Relaxed surfaces of LaThCo4B4 (Cmmm)

Miller indices refer to the conventional cell with roughly a = 5.0 Å, b = 10.1 Å, c = 5.0 Å. A slab's termination, or an adsorbate's site, needn't be the most stable one. Unless it was free, the lattice is the bulk crystal's, which may come from another functional.

A (010) slab (24 B, 24 Co, 6 La and 6 Th atoms), relaxed in r2SCAN:
60
Lattice="5.0521 0 0 0 10.1055 0 0 0 30.7156" pbc="T T F"
La 0 9.949 7.986
Th 2.526 2.636 8.201
B 0 2.439 9.331
B 2.526 0.069 9.369
B 2.526 5.061 9.633
B 0 7.6 9.662
Co 1.258 1.262 10.339
Co 3.794 1.262 10.339
Co 1.234 3.783 10.303
Co 3.818 3.783 10.303
Co 1.262 6.323 10.335
Co 3.79 6.323 10.335
Co 1.287 8.859 10.319
Co 3.765 8.859 10.319
B 2.526 2.526 11.229
B 0 5.075 11.178
B 2.526 7.577 11.182
B 0 10.094 11.22
La 2.526 0.013 12.849
Th 0 2.511 12.84
La 2.526 5.039 12.832
Th 0 7.584 12.837
B 0 0 14.496
B 2.526 2.527 14.485
B 0 5.056 14.482
B 2.526 7.58 14.473
Co 1.263 1.267 15.365
Co 3.789 1.267 15.365
Co 1.263 3.788 15.357
Co 3.79 3.788 15.357
Co 1.263 6.32 15.35
Co 3.789 6.32 15.35
Co 1.264 8.841 15.359
Co 3.789 8.841 15.359
B 2.526 0.003 16.234
B 0 2.527 16.243
B 2.526 5.053 16.22
B 0 7.58 16.231
Th 2.526 2.531 17.879
La 0 5.065 17.866
Th 2.526 7.564 17.875
La 0 10.092 17.884
B 2.526 0.023 19.538
B 0 2.525 19.534
B 2.526 5.042 19.495
B 0 7.578 19.486
Co 1.264 1.271 20.381
Co 3.788 1.271 20.381
Co 1.239 3.806 20.396
Co 3.813 3.806 20.396
Co 1.268 6.315 20.377
Co 3.784 6.315 20.377
Co 1.292 8.835 20.412
Co 3.76 8.835 20.412
B 0 0.008 21.083
B 2.526 2.547 21.054
B 0 5.122 21.347
B 2.526 7.492 21.385
Th 0 7.688 22.514
La 2.526 4.896 22.73

A (010) slab (12 B, 12 Co, 3 La and 3 Th atoms), relaxed in r2SCAN with the first 10 atoms held:
30
Lattice="5.0521 0 0 0 5.0527 0 0 0 29.0806" pbc="T T F"
B 2.526 2.526 12.845
B 0 0 12.856
Co 1.263 1.266 13.723
Co 3.789 1.266 13.723
Co 1.263 3.787 13.723
Co 3.789 3.787 13.723
B 2.526 0 14.589
B 0 2.526 14.6
La 0 0 16.235
Th 2.526 2.526 16.235
B 2.526 0 8.039
B 0 2.526 8.037
Co 1.261 1.265 8.705
Co 3.791 1.265 8.705
Co 1.261 3.788 8.705
Co 3.791 3.788 8.705
B 0 0 9.532
B 2.526 2.526 9.535
La 2.526 0 11.216
Th 0 2.526 11.222
B 2.526 0 17.825
B 0 2.526 17.838
Co 1.271 1.256 18.728
Co 3.781 1.256 18.728
Co 1.271 3.797 18.728
Co 3.781 3.797 18.728
B 0 0 19.703
B 2.526 2.526 19.709
Th 0 2.526 20.912
La 2.526 0 21.177

A (131) slab (20 B, 20 Co, 5 La and 5 Th atoms), relaxed in r2SCAN:
50
Lattice="7.1452 0 0 -1.787 7.3464 0 0 0 26.6397" pbc="T T F"
Co 5.355 7.037 8.035
Co 1.788 7.031 8.088
La 3.571 2.665 8.353
B 1.773 0.288 8.516
B 5.372 0.284 8.547
B 5.358 5.145 8.503
B 1.786 5.152 8.523
Th 0 2.66 8.617
Co -0.007 5.655 9.062
Co 3.578 5.655 9.081
Co 1.788 4.307 10.269
Co 5.357 4.301 10.264
B 1.802 2.375 10.786
B 5.342 2.37 10.778
Th 1.781 7.344 10.848
B -0.003 4.899 10.91
B 3.574 4.901 10.917
La 5.363 7.305 10.899
Co 0 2.978 11.448
Co 3.573 2.984 11.444
Co 1.788 1.704 12.689
Co 5.358 1.704 12.682
B 0 2.301 13.318
B 3.573 2.314 13.316
La 1.786 4.74 13.32
Th 5.359 4.74 13.32
B 0 7.166 13.324
B 3.572 7.18 13.322
Co 0.002 0.43 13.958
Co 3.571 0.43 13.95
Co -0.001 6.497 15.196
Co 3.572 6.503 15.192
La 5.354 2.175 15.74
B -0.002 4.58 15.723
B 3.575 4.582 15.73
Th 1.791 2.137 15.791
B 1.77 7.106 15.853
B 5.375 7.111 15.861
Co 1.784 5.174 16.371
Co 5.361 5.179 16.376
Co -0.006 3.826 17.559
Co 3.579 3.826 17.577
Th 3.572 6.821 18.022
B 3.586 1.847 18.123
B -0.013 1.85 18.093
B 1.786 4.329 18.117
B 5.359 4.336 18.137
La 0.001 6.816 18.287
Co 1.784 2.449 18.552
Co 5.362 2.444 18.605
